Relaxed point defects in Ni2SiGe (Pmn21)

Each is one defect in a periodic cell, named by the atoms that it adds and removes. Nearby atoms may have rearranged, and its site needn't be the most stable one. Unless it was free, the lattice is the bulk crystal's, which may come from another functional.

One interstitial H atom (Ge8HNi16Si8), relaxed in r2SCAN with the lattice free:
33
Lattice="0 -5.3293 -5.7143 0 -5.3145 5.7003 -6.6853 5.3219 0.007" pbc="T T T"
Ni -3.332 -4.007 -3.937
Ni -6.683 1.306 -3.924
Ge -4.993 -2.318 -3.311
Ge -1.697 -2.272 -3.323
Si -3.337 -5.641 -2.381
Si -6.683 -0.453 -2.404
Si -3.344 -0.319 -2.374
H -6.683 1.412 -2.272
Ni -5.016 -4.076 -1.769
Ni -1.668 -4.046 -1.761
Ni -5.013 1.276 -1.754
Ni -1.671 -6.575 -1.081
Ni -5.009 -1.253 -1.074
Ni -1.669 -1.276 -1.077
Ge -6.683 -2.97 -0.46
Ge -3.352 -2.967 -0.459
Ge -6.683 2.379 -0.362
Si -5.007 -4.942 0.46
Si -1.667 -4.945 0.483
Si -5.014 0.377 0.49
Si -1.674 0.38 0.467
Ni -3.352 -6.517 1.07
Ni -6.683 -1.212 1.091
Ni -3.329 -1.195 1.077
Ni -6.683 4.147 1.113
Ni -3.349 -3.999 1.771
Ni -6.683 1.31 1.801
Ge -4.984 -2.265 2.384
Ge -1.688 -2.31 2.396
Si -6.683 -0.339 3.333
Ni -1.665 -4.068 3.938
Ni -5.011 -1.269 4.63
Ge -3.329 -2.96 5.248
